Relaxed surfaces of CaWN2 (P63/mmc)

Miller indices refer to the conventional cell with roughly a = 3.0 Å, c = 11.7 Å. A slab's termination, or an adsorbate's site, needn't be the most stable one. Unless it was free, the lattice is the bulk crystal's, which may come from another functional.

A (0001) slab (4 Ca, 8 N and 4 W atoms), relaxed in r2SCAN:
16
Lattice="3.0144 0 0 0 5.2211 0 0 0 26.4259" pbc="T T F"
Ca 0 5.191 7.714
N 1.507 0.864 9.116
N 0 3.492 9.171
W 0 1.76 10.334
W 1.507 4.336 10.383
N 1.507 0.881 11.597
N 0 3.47 11.631
Ca 0 0.009 13.198
Ca 1.507 2.602 13.228
N 0 1.73 14.829
N 1.507 4.362 14.795
W 0 3.496 16.043
W 1.507 0.851 16.091
N 0 1.747 17.31
N 1.507 4.34 17.255
Ca 1.507 2.641 18.712

A (0001) slab (2 Ca, 4 N and 2 W atoms), relaxed in r2SCAN with the first 4 atoms held:
8
Lattice="3.0144 0 0 -1.5072 2.6106 0 0 0 24.8292" pbc="T T F"
N 0 1.74 10.019
Ca 0 0 11.616
N 1.507 0.87 13.213
W 0 1.74 14.468
N 0 1.74 7.652
W 1.507 0.87 8.697
N 1.507 0.87 15.731
Ca 0 0 17.28

A (10-10) slab (8 Ca, 16 N and 8 W atoms), relaxed in r2SCAN:
32
Lattice="3.0144 0 0 0 11.4059 0 0 0 26.3324" pbc="T T F"
W 1.507 2.851 7.785
N 0 1.581 8.407
N 0 4.122 8.407
Ca 1.507 5.836 9.058
Ca 1.507 11.273 9.058
N 0 7.278 10.146
N 0 9.831 10.146
W 0 2.851 10.204
N 1.507 1.603 11.006
N 1.507 4.1 11.006
W 1.507 8.554 10.956
Ca 0 0.009 11.839
Ca 0 5.694 11.839
N 1.507 7.313 12.701
N 1.507 9.795 12.701
W 1.507 2.851 12.772
N 0 1.611 13.631
N 0 4.092 13.631
W 0 8.554 13.56
Ca 1.507 5.712 14.493
Ca 1.507 11.397 14.493
N 0 7.305 15.327
N 0 9.803 15.327
W 0 2.851 15.376
W 1.507 8.554 16.128
N 1.507 1.575 16.186
N 1.507 4.128 16.186
Ca 0 0.133 17.274
Ca 0 5.57 17.274
N 1.507 7.284 17.926
N 1.507 9.825 17.926
W 0 8.554 18.547

A (10-13) slab (20 Ca, 40 N and 20 W atoms), relaxed in r2SCAN:
80
Lattice="6.0288 0 0 1.5072 13.8358 0 0 0 25.7804" pbc="T T F"
Ca 6.029 5.249 7.353
N 3.014 1.916 8.023
N 6.029 2.057 8.083
N 3.014 9.064 8.326
Ca 4.522 11.041 8.34
Ca 1.507 11.055 8.339
N 6.029 9.109 8.452
W 1.487 7.693 8.631
W 4.542 7.693 8.631
N 3.006 12.824 8.693
N 6.037 12.827 8.683
W 3.015 0.413 8.965
W 6.029 0.48 8.964
N 1.498 5.614 9.075
N 4.531 5.614 9.075
Ca 1.557 3.279 9.375
Ca 4.472 3.279 9.375
N 1.503 0.939 10.315
N 4.525 0.937 10.315
W 3.015 6.059 10.521
W 6.029 6.065 10.555
N 1.505 7.623 10.598
N 4.524 7.623 10.598
Ca 3.014 9.512 10.73
Ca 6.029 9.515 10.767
N 1.509 11.232 10.901
N 4.52 11.231 10.9
W 3.011 12.709 10.982
W 6.032 12.709 10.983
N 3.014 4.054 11.193
N 6.029 4.058 11.193
Ca 3.014 1.803 11.828
Ca 6.029 1.818 11.821
N 4.522 13.249 12.378
N 1.507 13.25 12.379
W 1.506 4.595 12.662
W 4.523 4.594 12.664
N 3.014 6.101 12.662
N 6.029 6.098 12.692
Ca 1.507 7.925 12.89
Ca 4.522 7.925 12.89
N 6.029 9.749 13.118
N 3.014 9.752 13.089
W 1.508 11.255 13.118
W 4.521 11.256 13.117
N 1.507 2.6 13.402
N 4.521 2.601 13.402
Ca 1.507 0.196 13.96
Ca 4.522 0.212 13.953
N 3.014 11.792 14.587
N 6.029 11.796 14.588
W 3.011 3.141 14.798
W 6.032 3.141 14.799
N 1.506 4.619 14.879
N 4.523 4.619 14.881
Ca 3.014 6.335 15.013
Ca 6.029 6.338 15.051
N 1.509 8.227 15.183
N 4.519 8.227 15.183
W 3.014 9.785 15.225
W 6.029 9.792 15.259
N 3.011 1.077 15.466
N 6.033 1.075 15.466
Ca 1.458 12.571 16.406
Ca 4.571 12.571 16.406
N 1.516 10.236 16.705
N 4.513 10.236 16.705
W 1.507 1.534 16.817
W 4.521 1.602 16.815
N 3.006 3.023 17.098
N 6.037 3.026 17.087
W 1.527 8.157 17.149
W 4.502 8.157 17.149
N 3.014 6.741 17.329
Ca 1.508 4.795 17.441
Ca 4.521 4.809 17.441
N 6.029 6.787 17.455
N 3.015 13.793 17.698
N 4.522 0.098 17.758
Ca 3.014 10.602 18.427

A (10-11) slab (20 Ca, 40 N and 20 W atoms), relaxed in r2SCAN:
80
Lattice="6.0288 0 0 1.5072 11.7008 0 0 0 27.7438" pbc="T T F"
Ca 6.029 6.073 7.341
W 1.522 2.492 7.945
W 4.507 2.492 7.945
N 3.016 1.113 8.286
N 6.028 1.132 8.28
Ca 3.012 11.019 8.546
Ca 6.031 11.016 8.563
N 6.029 3.624 8.802
N 1.447 6.974 8.767
N 4.583 6.974 8.767
N 3.014 3.545 8.86
N 1.522 9.415 9.32
N 4.506 9.415 9.319
W 3.015 7.989 9.803
W 6.029 7.973 9.838
Ca 1.542 5.031 9.908
Ca 4.487 5.031 9.908
W 3.014 1.958 10.343
W 6.029 1.976 10.324
N 1.505 0.583 10.845
N 4.523 0.581 10.843
N 3.015 6.357 11.22
N 6.029 6.358 11.237
Ca 1.509 10.549 11.306
Ca 4.52 10.546 11.305
N 1.509 3.012 11.413
N 4.52 3.011 11.412
N 3.014 8.777 11.798
N 6.029 8.786 11.824
W 1.509 7.372 12.365
W 4.519 7.372 12.365
Ca 3.014 4.411 12.569
Ca 6.03 4.412 12.556
W 1.507 1.414 12.842
W 4.522 1.414 12.841
N 3.016 0.011 13.405
N 6.027 0.012 13.405
N 1.507 5.76 13.791
N 4.522 5.761 13.79
Ca 3.014 9.95 13.865
Ca 6.029 9.957 13.879
N 3.014 2.445 13.954
N 6.029 2.446 13.953
N 1.509 8.194 14.339
N 4.52 8.195 14.339
W 3.014 6.792 14.903
W 6.029 6.792 14.902
Ca 1.507 3.795 15.187
Ca 4.522 3.796 15.175
W 3.017 0.834 15.379
W 6.027 0.834 15.379
N 3.014 11.121 15.92
N 6.029 11.13 15.946
N 3.016 5.195 16.332
N 6.027 5.195 16.331
Ca 1.506 9.358 16.438
Ca 4.523 9.361 16.438
N 1.507 1.848 16.507
N 4.522 1.849 16.524
N 3.013 7.625 16.901
N 6.031 7.623 16.899
W 1.507 6.23 17.42
W 4.522 6.248 17.401
Ca 3.049 3.175 17.836
Ca 5.994 3.175 17.836
W 1.507 0.234 17.906
W 4.521 0.218 17.94
N 1.492 10.492 18.423
N 4.537 10.492 18.424
N 1.507 4.582 18.942
N 4.522 4.661 18.884
N 2.953 1.232 18.976
N 6.089 1.232 18.976
Ca 3.012 8.891 19.181
Ca 6.031 8.888 19.198
N 1.509 7.074 19.464
N 4.52 7.093 19.457
W 3.029 5.715 19.799
W 6.014 5.714 19.799
Ca 1.507 2.134 20.403
